Relaxed structures: In0.5625Ga0.4375As/In0.1875Al0.5Ga0.3125P0.1875Sb0.8125 on InP(001)

Each layer is strained to the substrate's lattice, and an alloy is one quasirandom cell.

Bulk In0.1875Al0.5Ga0.3125P0.1875Sb0.8125, strained in its (001) plane (8 Al, 5 Ga, 3 In, 3 P and 13 Sb atoms), relaxed in r2SCAN+rVV10:
32
Lattice="8.3226 0 0 0 8.3226 0 0 0 12.536" pbc="T T T"
Al 8.298 4.31 0.611
Al 8.285 8.159 0.577
Al 4.189 4.166 0.803
Ga 4.213 8.301 0.754
Sb 2.039 0.011 2.247
Sb 2.02 4.129 2.219
Sb 6.309 4.215 2.317
Sb 6.307 8.249 2.341
Al 6.268 2.09 3.838
Al 2.059 2.114 3.864
In 1.947 6.184 4.034
Al 6.391 6.204 4.025
Sb 4.182 2.215 5.46
Sb 8.306 2.192 5.461
Sb 4.261 6.14 5.537
P 8.206 6.098 5.538
In 8.298 8.196 6.944
In 4.159 0.019 7.124
Al 8.169 4.284 7.092
Ga 4.315 4.193 7.25
Sb 2.046 4.205 8.631
P 6.3 4.228 8.634
Sb 2.006 8.276 8.797
Sb 6.299 8.309 8.803
Al 6.277 2.29 10.048
Ga 2.059 2.121 10.213
Ga 6.354 6.1 10.21
Ga 1.94 6.193 10.346
Sb 4.214 2.108 11.709
Sb 8.276 2.11 11.723
Sb 4.18 6.203 11.727
P 8.28 6.197 11.697

A superlattice of the two layers (14 Al, 24 As, 17 Ga, 17 In, 4 P and 20 Sb atoms), relaxed in r2SCAN:
96
Lattice="8.3226 0 0 0 8.3226 0 0 0 36.5166" pbc="T T T"
In 8.287 4.263 0.657
Ga 4.181 4.156 0.789
In 8.268 8.206 0.77
In 4.178 0.041 0.881
As 6.176 4.15 2.246
As 2.135 4.252 2.152
As 2.035 8.214 2.348
As 6.257 0.004 2.452
In 2.048 2.136 3.714
Ga 6.25 2.142 3.719
Ga 2.094 6.167 3.691
Ga 6.217 6.174 3.697
As 8.315 6.125 5.046
As 4.257 2.173 5.149
As 4.157 6.14 5.068
As 8.204 2.18 5.193
Ga 4.193 4.185 6.558
Ga 8.282 4.2 6.575
In 4.194 8.291 6.575
In 8.277 8.269 6.597
As 2.083 4.161 7.873
As 6.233 4.26 7.992
As 2.091 0.003 8.094
As 6.218 8.213 8.212
In 6.225 2.142 9.571
In 2.104 2.155 9.563
In 2.105 6.171 9.554
Ga 6.222 6.169 9.559
As 8.218 6.189 10.974
As 0.006 2.1 11.102
As 4.27 6.108 11.061
As 4.164 2.207 11.187
In 4.197 8.279 12.545
Ga 4.208 4.201 12.629
In 8.29 4.189 12.647
In 8.283 8.266 12.56
As 2.191 4.27 14.05
As 2.087 8.201 14.072
As 6.144 4.16 14.17
As 6.232 8.311 14.181
In 2.128 2.073 15.503
Ga 6.203 2.062 15.528
Ga 2.112 6.239 15.523
Ga 6.225 6.246 15.538
As 8.227 2.068 16.923
As 0.01 6.235 16.889
As 4.167 6.26 16.935
As 4.268 2.039 17.042
Al 8.286 4.149 18.237
Al 4.213 4.187 18.29
Al 8.311 8.318 18.281
Ga 4.193 8.266 18.41
Sb 2.069 4.087 19.772
Sb 2.055 0.042 19.93
Sb 6.272 4.208 19.906
Sb 6.294 8.259 19.983
Al 2.11 2.149 21.51
Al 6.227 2.104 21.459
In 1.939 6.142 21.604
Al 6.401 6.191 21.623
Sb 8.304 2.207 23.039
Sb 4.194 2.222 23.129
Sb 4.256 6.135 23.123
P 8.215 6.091 23.133
In 8.3 8.206 24.527
Al 8.174 4.282 24.688
In 4.15 8.318 24.744
Ga 4.323 4.219 24.872
Sb 2.043 4.211 26.232
P 6.314 4.236 26.232
Sb 1.991 8.277 26.41
Sb 6.307 8.306 26.405
Al 6.284 2.301 27.642
Ga 2.057 2.132 27.817
Ga 6.364 6.093 27.814
Ga 1.931 6.188 27.956
Sb 4.219 2.142 29.3
Sb 8.273 2.133 29.331
Sb 4.186 6.184 29.319
P 8.275 6.19 29.313
Al 8.269 8.167 30.695
Al 8.303 4.317 30.789
Ga 4.233 8.311 30.824
Al 4.186 4.174 30.977
Sb 2.061 0.018 32.285
Sb 2.022 4.162 32.419
Sb 6.286 8.268 32.448
Sb 6.309 4.227 32.504
Al 2.072 2.055 33.949
Al 6.253 2.074 33.992
In 1.981 6.293 34.169
Al 6.378 6.259 34.171
Sb 0.014 2.032 35.551
Sb 4.148 2.15 35.591
P 8.223 6.277 35.63
Sb 4.267 6.201 35.721
